Relaxed point defects in TbBiCu2O2S2 (P4mm)

Each is one defect in a periodic cell, named by the atoms that it adds and removes. Nearby atoms may have rearranged, and its site needn't be the most stable one. Unless it was free, the lattice is the bulk crystal's, which may come from another functional.

One O vacancy (Bi8Cu16O15S16Tb8, charge +2), loosely relaxed in r2SCAN:
63
Lattice="-7.661 -7.661 0 7.661 -7.661 0 0 -7.661 8.5032" pbc="T T T"
O -1.931 -11.489 0.006
O -0.004 -9.576 0.009
O 3.821 -9.578 0.011
O -3.935 -9.457 0
O 1.904 -7.661 0.029
O 5.702 -7.661 0.047
O -3.934 -5.866 0
O -0.004 -5.747 0.009
O 3.821 -5.745 0.011
O -1.931 -3.835 0.007
O -1.896 -7.661 0.06
Tb -3.864 -11.461 1.177
Tb -0.002 -11.519 1.179
Tb 3.796 -11.523 1.177
Tb 0.018 -7.662 1.244
Tb 3.792 -7.661 1.243
Tb -0.002 -3.804 1.179
Tb -0.149 -15.323 1.339
Tb -3.698 -7.662 1.361
S 1.924 -13.481 2.621
S -5.737 -9.503 2.62
S -1.887 -13.394 2.681
S -1.926 -9.595 2.689
S 1.93 -9.618 2.655
S 5.773 -9.59 2.681
S -1.925 -5.729 2.69
S 1.931 -5.706 2.656
Cu 0.072 -17.227 4.125
Cu -3.787 -13.406 4.126
Cu 0.072 -13.419 4.126
Cu 3.841 -13.409 4.148
Cu -5.723 -11.454 4.119
Cu 1.938 -11.53 4.119
Cu -3.819 -9.576 4.148
Cu 0.054 -9.569 4.129
Cu 3.874 -9.58 4.127
Cu 1.936 -7.665 4.136
Cu 0.058 -5.756 4.131
Cu -1.906 -15.325 4.181
Cu 1.942 -15.323 4.221
Cu -1.906 -11.497 4.185
Cu 5.754 -11.489 4.184
Cu -1.892 -7.663 4.164
S 0.019 -19.15 5.533
S -3.844 -15.323 5.518
S -3.854 -11.503 5.548
S 0.02 -11.494 5.534
S 3.807 -11.482 5.547
S 0.013 -7.662 5.522
S -0.012 -15.322 5.554
S 3.852 -15.323 5.56
Bi -5.768 -13.205 7.091
Bi 1.891 -9.779 7.091
Bi -1.932 -17.205 7.308
Bi 1.896 -17.186 7.276
Bi 1.897 -13.459 7.275
Bi -1.931 -13.441 7.306
Bi 5.724 -13.437 7.302
Bi -1.936 -9.549 7.303
O 0.092 -21.184 8.494
O 1.9 -19.139 8.452
O 1.9 -11.505 8.452
O 0.092 -9.461 8.495

One O vacancy (Bi8Cu16O15S16Tb8, charge +1, atomic moments summing to 0.7 μB), loosely relaxed in r2SCAN:
63
Lattice="-7.661 -7.661 0 7.661 -7.661 0 0 -7.661 8.5032" pbc="T T T"
O 0.012 -13.496 0.015
O -1.928 -11.493 0
O 0.007 -9.594 0.007
O 3.81 -9.594 0.004
O -3.853 -9.492 0.018
O -1.879 -7.662 0.033
O 5.681 -7.662 0.023
O -3.852 -5.832 0.019
O 0.006 -5.729 0.007
O 3.811 -5.729 0.005
O -1.929 -3.831 0
O 0.012 -1.827 0.015
Tb -3.857 -11.461 1.189
Tb -0.005 -11.524 1.192
Tb 3.804 -11.523 1.189
Tb 0.033 -7.662 1.213
Tb 3.773 -7.662 1.213
Tb -0.005 -3.8 1.191
Tb -0.145 -15.323 1.309
Tb -3.71 -7.662 1.327
S 1.926 -13.475 2.619
S -5.735 -9.509 2.619
S -1.91 -13.409 2.668
S -1.908 -9.589 2.671
S 1.928 -9.606 2.657
S 5.751 -9.575 2.668
S -1.909 -5.735 2.671
S 1.929 -5.716 2.657
Cu 0.06 -17.237 4.116
Cu -3.792 -13.401 4.13
Cu 0.061 -13.409 4.117
Cu 3.861 -13.403 4.137
Cu -5.721 -11.463 4.146
Cu 1.94 -11.522 4.145
Cu -3.8 -9.583 4.136
Cu 0.057 -9.574 4.123
Cu 3.869 -9.584 4.13
Cu -1.9 -7.663 4.138
Cu 0.059 -5.75 4.123
Cu -1.899 -15.324 4.163
Cu 1.936 -15.324 4.21
Cu -1.906 -11.496 4.188
Cu 5.754 -11.492 4.188
Cu 1.927 -7.663 4.162
S 0.009 -19.149 5.521
S -3.832 -15.322 5.515
S -0.013 -15.322 5.538
S 3.848 -15.323 5.543
S -3.842 -11.494 5.538
S 0.01 -11.495 5.522
S 3.819 -11.49 5.538
S -0.012 -7.661 5.516
Bi -5.761 -13.447 7.24
Bi 1.899 -9.538 7.238
Bi -1.913 -17.225 7.293
Bi 1.898 -17.25 7.271
Bi -1.913 -13.421 7.292
Bi 1.898 -13.395 7.271
Bi 5.709 -13.422 7.286
Bi -1.951 -9.563 7.286
O 1.9 -19.194 8.478
O 1.902 -15.322 8.488
O 1.9 -11.45 8.479

One S vacancy (Bi8Cu16O16S15Tb8, charge +2), loosely relaxed in r2SCAN:
63
Lattice="-7.661 -7.661 0 7.661 -7.661 0 0 -7.661 8.5032" pbc="T T T"
O -0.006 -13.401 0.024
O -1.937 -11.494 0.015
O 1.912 -11.492 0.016
O -3.839 -9.586 0.007
O 3.827 -9.586 0.018
O -5.753 -7.662 0.016
O 5.73 -7.661 0.036
O -3.838 -5.735 0.006
O 3.826 -5.736 0.019
O -1.938 -3.829 0.013
O 1.911 -3.83 0.016
O -0.004 -1.921 0.024
Tb -0.007 -15.321 1.227
Tb -3.844 -11.487 1.238
Tb 3.816 -11.496 1.239
Tb -0.018 -11.446 1.186
Tb -3.803 -7.66 1.177
Tb -0.017 -7.662 1.175
Tb 3.772 -7.661 1.193
Tb -0.02 -3.876 1.186
S -1.884 -13.412 2.74
S 1.912 -13.44 2.731
S -1.91 -9.562 2.653
S 1.914 -9.575 2.662
S 5.777 -9.569 2.74
S -5.747 -9.544 2.728
S -1.911 -5.76 2.653
S 1.915 -5.748 2.662
Cu 0.036 -17.573 3.93
Cu -2.225 -15.32 3.934
Cu 0.035 -13.073 3.932
Cu 2.249 -15.323 3.981
Cu -3.856 -13.361 4.139
Cu 3.929 -13.384 4.149
Cu -3.732 -9.601 4.147
Cu 0.041 -9.585 4.147
Cu 3.807 -9.623 4.135
Cu 0.042 -5.738 4.147
Cu -5.695 -11.565 4.172
Cu 5.742 -11.594 4.188
Cu -1.918 -11.389 4.188
Cu 1.966 -11.418 4.173
Cu -1.918 -7.663 4.199
Cu 1.952 -7.664 4.193
S -0.004 -7.66 5.525
S 0.002 -19.123 5.573
S -3.799 -15.323 5.565
S 3.801 -15.323 5.593
S -3.834 -11.478 5.572
S 0.001 -11.522 5.573
S 3.828 -11.502 5.573
Bi -1.966 -17.284 7.28
Bi 1.946 -17.267 7.29
Bi -5.773 -13.418 7.289
Bi -1.966 -13.362 7.277
Bi 1.945 -13.377 7.289
Bi 5.738 -13.417 7.293
Bi -1.92 -9.565 7.292
Bi 1.889 -9.565 7.284
O -0.006 -17.228 8.461
O -1.918 -15.322 8.458
O 1.894 -15.322 8.48
O -0.007 -13.417 8.462

One S vacancy (Bi8Cu16O16S15Tb8, charge -2), loosely relaxed in r2SCAN:
63
Lattice="-7.661 -7.661 0 7.661 -7.661 0 0 -7.661 8.5032" pbc="T T T"
O -0.012 -13.416 0.014
O -1.937 -11.544 0.011
O 1.889 -7.661 0.01
O 5.723 -7.66 0.012
O -1.936 -3.781 0.011
O -0.012 -1.907 0.012
O -2 -7.661 0.11
Tb -3.835 -11.467 1.141
Tb 3.824 -11.513 1.137
Tb -0.06 -11.472 1.161
Tb -3.927 -7.664 1.218
Tb -0.041 -7.661 1.215
Tb 3.824 -7.661 1.227
Tb -0.059 -3.849 1.162
Tb -0.05 -15.323 1.272
S 1.951 -13.384 2.596
S -5.711 -9.599 2.598
S -1.919 -9.582 2.649
S 1.899 -9.578 2.641
S -1.922 -5.738 2.649
S 1.904 -5.744 2.643
S -1.938 -13.417 2.684
S 5.72 -9.567 2.684
Cu 0.017 -17.182 3.984
Cu 0.02 -13.462 3.989
Cu 3.789 -13.424 4.098
Cu -5.744 -11.533 4.117
Cu -1.952 -11.46 4.125
Cu 1.916 -11.454 4.113
Cu 5.706 -11.52 4.126
Cu -3.869 -9.561 4.097
Cu -1.971 -7.661 4.122
Cu 1.917 -7.657 4.068
Cu 1.691 -15.325 4.241
Cu -3.683 -13.472 4.21
Cu 0.023 -9.604 4.152
Cu 3.952 -9.521 4.188
Cu 0.022 -5.717 4.151
S -0.031 -19.052 5.461
S 3.753 -15.323 5.465
S -0.03 -11.59 5.461
S -3.881 -11.471 5.501
S 3.777 -11.513 5.501
S -0.046 -7.661 5.46
S -3.951 -15.328 5.581
Cu -0.283 -15.323 5.569
Bi -1.85 -16.987 7.095
Bi -1.852 -13.654 7.097
Bi 1.869 -17.213 7.246
Bi 1.868 -13.434 7.243
Bi -5.751 -13.419 7.278
Bi 5.73 -13.381 7.306
Bi -1.934 -9.603 7.31
Bi 1.911 -9.562 7.28
O 1.872 -19.117 8.463
O -3.911 -17.216 8.491
O -0.028 -17.209 8.475
O 3.797 -17.211 8.478
O -5.826 -15.321 8.496
O -3.91 -13.431 8.491
O -0.029 -13.434 8.475
O 3.798 -13.431 8.477
O 1.875 -11.528 8.463

One S vacancy (Bi8Cu16O16S15Tb8, charge +1, atomic moments summing to 0.6 μB), loosely relaxed in r2SCAN:
63
Lattice="-7.661 -7.661 0 7.661 -7.661 0 0 -7.661 8.5032" pbc="T T T"
O -0.001 -13.404 0.007
O -1.93 -11.495 0.009
O 1.904 -11.495 0.005
O 3.828 -9.578 0.012
O 5.737 -7.661 0.021
O 3.827 -5.745 0.012
O -1.93 -3.827 0.008
O 1.904 -3.826 0.004
O 0 -1.917 0.007
Tb 0 -15.322 1.239
Tb -3.852 -11.491 1.219
Tb -0.015 -11.477 1.207
Tb 3.81 -11.492 1.219
Tb -3.828 -7.661 1.187
Tb -0.019 -7.662 1.187
Tb 3.804 -7.662 1.216
Tb -0.015 -3.846 1.206
S -1.883 -13.418 2.697
S 1.915 -13.428 2.715
S -5.745 -9.556 2.715
S -1.903 -9.565 2.655
S 1.92 -9.583 2.67
S 5.778 -9.565 2.697
S -1.903 -5.757 2.654
S 1.921 -5.74 2.67
Cu 0.022 -17.149 4.133
Cu -1.847 -15.321 4.096
Cu 0.022 -13.496 4.134
Cu -3.8 -13.385 4.121
Cu 3.887 -13.414 4.115
Cu -1.909 -11.457 4.139
Cu 5.753 -11.527 4.138
Cu -3.775 -9.57 4.115
Cu 3.861 -9.598 4.121
Cu 1.863 -15.322 4.195
Cu -5.728 -11.498 4.161
Cu 1.933 -11.487 4.161
Cu 0.043 -9.609 4.157
Cu -1.918 -7.662 4.177
Cu 1.958 -7.663 4.175
Cu 0.044 -5.714 4.154
S -0.008 -19.064 5.511
S -3.746 -15.322 5.496
S 3.77 -15.322 5.526
S -0.009 -11.582 5.512
S -3.826 -11.482 5.545
S 3.836 -11.5 5.544
S 0.001 -7.66 5.501
Bi -1.954 -17.272 7.273
Bi 1.922 -17.247 7.272
Bi -5.763 -13.403 7.276
Bi -1.954 -13.374 7.272
Bi 1.923 -13.397 7.273
Bi 5.73 -13.409 7.292
Bi -1.93 -9.574 7.292
Bi 1.898 -9.58 7.274
O -3.844 -17.244 8.499
O -0.007 -17.233 8.474
O -5.755 -15.322 8.498
O -1.921 -15.322 8.47
O 1.899 -15.322 8.49
O -3.843 -13.4 8.5
O -0.007 -13.412 8.474

One S vacancy (Bi8Cu16O16S15Tb8, charge -1, atomic moments summing to 0.7 μB), loosely relaxed in r2SCAN:
63
Lattice="-7.661 -7.661 0 7.661 -7.661 0 0 -7.661 8.5032" pbc="T T T"
O -0.025 -13.41 0.009
O -5.813 -7.661 0.004
O 1.884 -7.661 0.007
O 5.713 -7.661 0.011
O -0.025 -1.912 0.009
O -1.98 -7.661 0.058
Tb -3.843 -11.478 1.156
Tb -0.056 -11.477 1.17
Tb 3.817 -11.505 1.156
Tb -3.902 -7.662 1.205
Tb -0.04 -7.661 1.214
Tb 3.812 -7.661 1.229
Tb -0.057 -3.846 1.169
Tb -0.052 -15.322 1.25
S 1.936 -13.406 2.638
S -5.726 -9.576 2.638
S -1.922 -9.578 2.64
S 1.889 -9.586 2.636
S -1.923 -5.744 2.64
S 1.889 -5.735 2.635
S -1.927 -13.403 2.668
S 5.734 -9.58 2.67
Cu 0.019 -17.244 4.005
Cu 0.02 -13.401 4.005
Cu 3.833 -13.406 4.101
Cu -5.731 -11.54 4.123
Cu -1.946 -11.466 4.128
Cu 5.713 -11.516 4.129
Cu 1.93 -11.445 4.122
Cu -3.827 -9.58 4.1
Cu 3.933 -9.516 4.146
Cu -1.965 -7.662 4.124
Cu 1.923 -7.658 4.079
Cu 1.729 -15.323 4.21
Cu -3.72 -13.47 4.152
Cu 0.027 -9.594 4.151
Cu 0.026 -5.728 4.151
S -0.027 -19.084 5.482
Cu -0.315 -15.323 5.505
S 3.748 -15.323 5.477
S -0.026 -11.561 5.482
S -3.87 -11.489 5.513
S 3.791 -11.494 5.514
S -0.052 -7.661 5.477
S -3.923 -15.323 5.555
Bi -1.915 -17.112 7.169
Bi -1.915 -13.531 7.17
Bi 1.875 -17.216 7.251
Bi -5.762 -13.43 7.27
Bi 1.874 -13.429 7.251
Bi 5.719 -13.394 7.294
Bi -1.942 -9.588 7.294
Bi 1.9 -9.553 7.27
O -1.94 -19.154 8.473
O 1.875 -19.136 8.476
O -3.886 -17.219 8.482
O -0.034 -17.215 8.474
O 3.804 -17.225 8.491
O -3.885 -13.426 8.482
O -0.035 -13.429 8.474
O 3.803 -13.419 8.491
O -1.94 -11.49 8.472
O 1.876 -11.508 8.476

One S vacancy (Bi8Cu16O16S15Tb8, charge -3, atomic moments summing to 0.7 μB), loosely relaxed in r2SCAN:
63
Lattice="-7.661 -7.661 0 7.661 -7.661 0 0 -7.661 8.5032" pbc="T T T"
O -0.011 -13.431 0.026
O -1.933 -11.575 0.044
O -3.938 -9.557 0.028
O -5.829 -7.661 0.022
O 5.727 -7.661 0.044
O -3.938 -5.765 0.028
O -1.934 -3.747 0.045
O -0.011 -1.891 0.027
O -1.993 -7.661 0.056
Tb -3.85 -11.471 1.125
Tb 3.809 -11.513 1.125
Tb -0.06 -11.486 1.171
Tb -3.9 -7.661 1.196
Tb -0.059 -7.661 1.173
Tb 3.792 -7.661 1.198
Tb -0.06 -3.838 1.171
Tb -0.043 -15.321 1.303
S 1.922 -13.366 2.615
S -5.739 -9.616 2.615
S -1.913 -9.57 2.638
S 1.909 -9.564 2.623
S -1.914 -5.753 2.639
S 1.909 -5.757 2.622
S -1.907 -13.42 2.715
S 5.753 -9.563 2.715
Cu 0.031 -17.203 4.108
Cu 0.032 -13.443 4.111
Cu 3.794 -13.421 4.079
Cu -5.784 -11.516 4.119
Cu -1.948 -11.481 4.118
Cu 1.877 -11.469 4.12
Cu 5.711 -11.502 4.116
Cu -3.865 -9.565 4.077
Cu 0.029 -9.555 4.1
Cu -1.95 -7.662 4.123
Cu 1.921 -7.658 4.082
Cu 0.028 -5.767 4.1
Cu -3.733 -13.467 4.163
Cu 3.92 -9.519 4.157
Cu 1.729 -15.325 4.284
S -0.041 -19.191 5.49
S 3.782 -15.323 5.46
S -3.895 -11.47 5.471
S -0.041 -11.452 5.49
S 3.766 -11.514 5.472
S -0.028 -7.661 5.477
S -3.918 -15.324 5.569
Cu -0.208 -15.324 5.639
Bi -1.778 -16.981 6.992
Bi -1.779 -13.661 6.991
Bi 1.821 -17.207 7.184
Bi 1.823 -13.436 7.186
Bi -5.744 -13.42 7.306
Bi 5.722 -13.379 7.326
Bi -1.939 -9.605 7.326
Bi 1.916 -9.562 7.305
O 1.859 -19.127 8.458
O -0.03 -17.232 8.474
O 3.793 -17.206 8.485
O 1.862 -15.322 8.459
O -0.031 -13.412 8.473
O 3.792 -13.438 8.484
O 1.86 -11.516 8.459

One Tb vacancy (Bi8Cu16O16S16Tb7, charge -3), loosely relaxed in r2SCAN:
63
Lattice="-7.661 -7.661 0 7.661 -7.661 0 0 -7.661 8.5032" pbc="T T T"
O -1.939 -11.483 0.037
O 1.923 -11.484 0.039
O -3.823 -9.592 0.036
O 0 -9.591 0.024
O 3.821 -9.593 0.033
O -1.938 -7.662 0.029
O 1.923 -7.662 0.031
O -3.822 -5.732 0.036
O 0 -5.732 0.024
O 3.82 -5.731 0.031
O -1.939 -3.841 0.037
O 1.923 -3.839 0.038
Tb -0.011 -11.577 1.213
Tb -3.838 -11.496 1.246
Tb 3.821 -11.49 1.247
Tb -3.923 -7.662 1.215
Tb -0.01 -7.662 1.211
Tb 3.905 -7.662 1.218
Tb -0.01 -3.748 1.214
S -1.955 -13.363 2.664
S 1.967 -13.353 2.662
S -5.691 -9.633 2.661
S -1.884 -9.56 2.676
S 1.908 -9.558 2.671
S 5.705 -9.62 2.665
S -1.883 -5.762 2.676
S 1.91 -5.767 2.671
Cu 0.029 -17.216 4.055
Cu -1.88 -15.315 4.107
Cu 1.901 -15.325 4.056
Cu -3.795 -13.385 4.134
Cu 0.032 -13.423 4.06
Cu 3.87 -13.386 4.11
Cu -5.712 -11.49 4.149
Cu -3.79 -9.598 4.111
Cu 0.041 -9.597 4.139
Cu 3.867 -9.598 4.134
Cu 0.043 -5.725 4.139
Cu -1.924 -11.5 4.159
Cu 1.947 -11.494 4.15
Cu 5.738 -11.484 4.159
Cu -1.92 -7.661 4.172
Cu 1.942 -7.663 4.165
S 0.001 -19.115 5.497
S -3.798 -15.323 5.502
S 0.007 -15.324 5.497
S 3.778 -15.322 5.485
S -0.001 -11.528 5.5
S -0.002 -7.661 5.528
S -3.836 -11.482 5.566
S 3.824 -11.501 5.565
Bi -1.942 -17.26 7.321
Bi 1.929 -17.26 7.319
Bi -5.806 -13.464 7.322
Bi 5.787 -13.462 7.314
Bi -1.943 -13.387 7.319
Bi 1.928 -13.389 7.318
Bi -1.876 -9.523 7.313
Bi 1.855 -9.523 7.318
O -0.007 -20.964 8.399
O -5.658 -15.324 8.414
O 5.63 -15.323 8.402
O -0.008 -9.684 8.398

One Cu vacancy (Bi8Cu15O16S16Tb8, charge -1), loosely relaxed in r2SCAN:
63
Lattice="-7.661 -7.661 0 7.661 -7.661 0 0 -7.661 8.5032" pbc="T T T"
O -0.004 -13.412 0.011
O -1.934 -11.49 0.009
O -3.852 -9.569 0.01
O -5.763 -7.661 0.011
O -1.949 -7.658 0.032
O 1.897 -7.656 0.003
O 5.744 -7.659 0.027
O -3.851 -5.749 0.009
O -1.931 -3.828 0.009
O -0.001 -1.906 0.012
Tb 0.002 -15.319 1.243
Tb -3.862 -11.488 1.201
Tb -0.01 -11.494 1.199
Tb 3.801 -11.492 1.199
Tb -3.872 -7.657 1.242
Tb -0.025 -7.66 1.205
Tb 3.812 -7.66 1.206
Tb -0.011 -3.824 1.202
S -1.911 -13.402 2.662
S 1.929 -13.378 2.66
S -5.732 -9.6 2.66
S -1.903 -9.576 2.673
S 1.926 -9.563 2.659
S 5.755 -9.574 2.667
S 1.927 -5.757 2.657
S -1.904 -5.74 2.673
Cu 0.115 -17.154 4.139
Cu -1.876 -15.313 4.146
Cu 0.116 -13.48 4.137
Cu 3.817 -13.465 4.126
Cu -3.786 -13.402 4.126
Cu 0.045 -9.581 4.128
Cu 3.878 -9.576 4.126
Cu -3.842 -9.516 4.124
Cu 0.046 -5.736 4.127
Cu -5.724 -11.461 4.162
Cu -1.898 -11.495 4.152
Cu 1.932 -11.514 4.162
Cu 5.763 -11.486 4.154
Cu -1.929 -7.657 4.162
Cu 1.931 -7.66 4.16
S -0.001 -19.14 5.524
S -3.836 -15.319 5.53
S -3.826 -11.485 5.53
S -0.004 -11.499 5.525
S 3.835 -11.492 5.528
S 0.002 -7.658 5.527
S -0.038 -15.317 5.579
S 3.848 -15.322 5.575
Bi 1.892 -17.204 7.238
Bi 1.896 -13.433 7.232
Bi -1.927 -17.221 7.285
Bi -5.767 -13.403 7.289
Bi -1.928 -13.419 7.285
Bi 5.716 -13.425 7.271
Bi -1.944 -9.556 7.275
Bi 1.895 -9.577 7.281
O 1.898 -19.135 8.482
O -0.006 -17.23 8.496
O 3.817 -17.228 8.494
O -0.003 -13.409 8.496
O 3.817 -13.411 8.494
O 1.897 -11.503 8.483

One Bi vacancy (Bi7Cu16O16S16Tb8, charge -3), loosely relaxed in r2SCAN:
63
Lattice="-7.661 -7.661 0 7.661 -7.661 0 0 -7.661 8.5032" pbc="T T T"
O 1.899 -7.793 0.125
O -0.154 -5.746 0.134
O 3.947 -5.746 0.114
O 1.9 -3.697 0.123
Tb -0.018 -15.324 1.178
Tb -3.88 -11.527 1.162
Tb -0.02 -11.487 1.181
Tb 3.816 -11.488 1.182
Tb -3.845 -7.663 1.181
Tb 0.018 -7.628 1.164
Tb 3.78 -7.627 1.161
Tb 0.019 -3.862 1.163
S 1.919 -13.405 2.648
S -1.902 -9.569 2.632
S 5.759 -9.581 2.631
S -1.846 -13.406 2.678
S 1.922 -9.656 2.695
S -5.739 -9.495 2.694
S -2.004 -5.744 2.703
S 1.93 -5.745 2.678
Cu -3.754 -13.407 4.1
Cu 0.063 -13.407 4.137
Cu -5.739 -11.45 4.122
Cu -3.768 -9.563 4.128
Cu 3.894 -9.59 4.128
Cu 1.923 -7.704 4.121
Cu 0.002 -5.746 4.073
Cu 0.026 -17.21 4.154
Cu -1.883 -15.347 4.156
Cu 1.931 -15.279 4.216
Cu 3.813 -13.405 4.216
Cu -1.884 -11.469 4.156
Cu 1.929 -11.534 4.216
Cu 5.74 -11.478 4.176
Cu 0.025 -9.603 4.155
Cu -1.921 -7.675 4.176
S 0.002 -19.16 5.49
S -3.84 -15.314 5.486
S -3.841 -11.497 5.487
S 0.002 -7.65 5.49
S -0.013 -15.303 5.551
S 3.833 -15.347 5.559
S -0.013 -11.509 5.551
S 3.832 -11.463 5.56
Bi -1.93 -17.235 7.262
Bi 1.906 -17.114 7.298
Bi -5.759 -13.407 7.281
Bi -1.81 -13.406 7.299
Bi 5.611 -13.406 7.297
Bi 1.901 -9.697 7.296
Bi -1.929 -9.578 7.262
O -0.014 -21.066 8.488
O -1.917 -19.127 8.48
O 1.901 -19.146 8.494
O 3.849 -17.25 8.478
O -3.814 -17.224 8.477
O -0.034 -17.249 8.478
O -5.759 -15.327 8.493
O -1.944 -15.348 8.484
O 5.744 -15.346 8.481
O -3.829 -13.406 8.489
O -1.944 -11.464 8.486
O -0.035 -9.562 8.48

One interstitial O atom (Bi8Cu16O17S16Tb8, charge -2), loosely relaxed in r2SCAN:
65
Lattice="-7.661 -7.661 0 7.661 -7.661 0 0 -7.661 8.5032" pbc="T T T"
O -0.001 -9.58 0.067
O -1.953 -7.648 0.083
O 1.919 -7.648 0.05
O -0.002 -5.716 0.058
Tb -0.013 -15.306 1.187
Tb -3.847 -11.498 1.162
Tb -0.001 -11.498 1.215
Tb 3.815 -11.461 1.163
Tb -3.867 -7.645 1.236
Tb -0.009 -7.644 1.237
Tb 3.839 -7.645 1.2
Tb -0.002 -3.802 1.207
S -2.058 -13.269 2.523
S 5.61 -9.694 2.534
S 2.073 -13.194 2.554
S -5.594 -9.766 2.554
S -1.882 -9.552 2.678
S 1.921 -9.534 2.656
S 1.918 -5.764 2.652
S -1.88 -5.742 2.678
O 0.07 -15.307 3.315
Cu 0.048 -17.29 4.044
Cu -3.712 -13.443 4.132
Cu 0.049 -13.372 4.095
Cu 3.86 -13.381 4.114
Cu -5.685 -11.524 4.146
Cu -1.888 -11.525 4.122
Cu 5.77 -11.46 4.131
Cu -3.799 -9.6 4.113
Cu 0.056 -9.583 4.133
Cu 3.923 -9.546 4.125
Cu 1.962 -7.643 4.145
Cu 0.06 -5.723 4.138
Cu 1.873 -15.326 4.244
Cu 1.972 -11.448 4.157
Cu -1.917 -7.655 4.157
Cu -1.781 -15.356 4.37
S 0.013 -19.074 5.482
S -3.779 -15.319 5.501
S 3.746 -15.316 5.46
S 0.008 -11.554 5.475
S -3.811 -11.505 5.535
S 3.851 -11.467 5.54
S 0.004 -7.651 5.504
S -0.062 -15.322 6.081
Bi -1.883 -17.183 7.283
Bi 1.85 -17.177 7.258
Bi -5.731 -13.377 7.288
Bi -1.883 -13.437 7.28
Bi 1.854 -13.439 7.256
Bi 5.728 -13.378 7.265
Bi -1.931 -9.577 7.263
Bi 1.926 -9.575 7.286
O 3.828 -17.205 8.446
O 3.824 -13.412 8.442
O -0.001 -21.037 8.469
O -1.905 -19.144 8.474
O 1.895 -19.128 8.455
O -3.835 -17.21 8.489
O -5.738 -15.309 8.494
O 5.723 -15.309 8.462
O -3.831 -13.406 8.486
O -1.907 -11.473 8.472
O 1.894 -11.488 8.452
O -0.001 -9.578 8.472

One interstitial O atom (Bi8Cu16O17S16Tb8, charge -1, atomic moments summing to 0.9 μB), loosely relaxed in r2SCAN:
65
Lattice="-7.661 -7.661 0 7.661 -7.661 0 0 -7.661 8.5032" pbc="T T T"
O 0.002 -9.575 0.049
O -3.833 -5.745 0.001
O -1.937 -7.652 0.06
O 1.925 -7.65 0.052
O 0.002 -5.718 0.055
Tb -0.011 -15.311 1.133
Tb -3.839 -11.492 1.175
Tb -0.015 -11.49 1.205
Tb 3.826 -11.47 1.181
Tb -3.849 -7.662 1.219
Tb -0.006 -7.647 1.237
Tb 3.842 -7.642 1.208
Tb 0.004 -3.806 1.208
S -2.043 -13.253 2.557
S 2.037 -13.249 2.611
S -5.585 -9.74 2.582
S 5.64 -9.674 2.576
S -1.882 -9.552 2.667
S 1.926 -9.547 2.657
S 1.921 -5.759 2.654
S -1.888 -5.745 2.672
O 0.042 -15.316 3.284
Cu 0.02 -17.266 4.027
Cu -3.743 -13.422 4.135
Cu 0.037 -13.412 4.082
Cu 3.869 -13.383 4.122
Cu -5.681 -11.528 4.146
Cu -1.901 -11.49 4.143
Cu 5.758 -11.484 4.142
Cu -3.783 -9.595 4.115
Cu 0.053 -9.58 4.132
Cu 3.908 -9.558 4.128
Cu 1.952 -7.647 4.149
Cu 0.054 -5.726 4.139
Cu 1.829 -15.297 4.22
Cu 1.974 -11.446 4.156
Cu -1.917 -7.655 4.164
Cu -1.81 -15.346 4.308
S 0.016 -19.069 5.47
S -3.779 -15.317 5.499
S 3.734 -15.32 5.455
S 0.016 -11.558 5.463
S -0.001 -7.654 5.509
S -3.814 -11.492 5.552
S 3.848 -11.472 5.55
S -0.016 -15.279 6.006
Bi -1.891 -17.201 7.284
Bi 1.868 -17.189 7.277
Bi -5.722 -13.372 7.277
Bi -1.887 -13.431 7.288
Bi 1.872 -13.43 7.285
Bi 5.728 -13.374 7.264
Bi -1.939 -9.588 7.267
Bi 1.936 -9.584 7.277
O 0.004 -21.033 8.46
O -1.907 -19.138 8.47
O 1.902 -19.138 8.485
O -3.824 -17.218 8.479
O 3.832 -17.212 8.473
O -5.728 -15.311 8.477
O 5.719 -15.312 8.453
O 3.833 -13.409 8.46
O -1.907 -11.477 8.488
O 1.902 -11.484 8.469
O 0.001 -9.587 8.458

One interstitial S atom (Bi8Cu16O16S17Tb8, charge -2), loosely relaxed in r2SCAN:
65
Lattice="-7.661 -7.661 0 7.661 -7.661 0 0 -7.661 8.5032" pbc="T T T"
O -0.009 -9.621 0.102
O -2.009 -7.652 0.128
O 1.944 -7.653 0.077
O -0.012 -5.68 0.11
Tb -0.037 -15.312 0.968
Tb -3.858 -11.511 1.132
Tb 3.798 -11.451 1.134
Tb -0.024 -11.527 1.192
Tb -3.907 -7.655 1.228
Tb -0.027 -7.652 1.195
Tb 3.856 -7.655 1.194
Tb -0.021 -3.776 1.2
S -2.11 -13.209 2.474
S 2.084 -13.145 2.515
S -5.569 -9.83 2.513
S 5.544 -9.761 2.475
S 1.909 -9.536 2.641
S 1.915 -5.769 2.638
S -1.891 -9.563 2.669
S -1.899 -5.74 2.668
S -0.007 -15.328 3.532
Cu 0.212 -17.527 3.998
Cu 0.176 -13.123 3.999
Cu -3.648 -13.479 4.146
Cu 3.837 -13.371 4.082
Cu -5.616 -11.633 4.143
Cu -1.874 -11.52 4.102
Cu 2.03 -11.355 4.141
Cu 5.778 -11.441 4.101
Cu -3.823 -9.596 4.073
Cu 0.051 -9.569 4.111
Cu 3.993 -9.486 4.134
Cu -1.875 -7.647 4.078
Cu 1.946 -7.645 4.077
Cu 0.048 -5.734 4.108
Cu 1.952 -15.291 4.496
Cu -1.807 -15.297 4.801
S -0.01 -19.127 5.516
S -3.882 -15.316 5.532
S 3.867 -15.319 5.48
S -3.795 -11.496 5.534
S -0.004 -11.505 5.515
S 3.859 -11.466 5.534
S 0.006 -7.652 5.495
S -0.064 -15.317 6.421
Bi -5.719 -13.358 7.228
Bi 5.694 -13.359 7.202
Bi -1.971 -9.606 7.204
Bi 1.942 -9.609 7.229
Bi -1.897 -17.203 7.321
Bi 1.838 -17.192 7.267
Bi -1.896 -13.424 7.323
Bi 1.834 -13.434 7.272
O -0.006 -21.033 8.391
O -1.919 -19.16 8.448
O 1.878 -19.134 8.426
O 3.811 -17.204 8.414
O -5.741 -15.314 8.427
O 5.697 -15.314 8.383
O 3.815 -13.424 8.416
O 1.879 -11.49 8.429
O -0.008 -9.594 8.392
O -3.856 -17.217 8.481
O -3.857 -13.41 8.486
O -1.918 -11.464 8.453
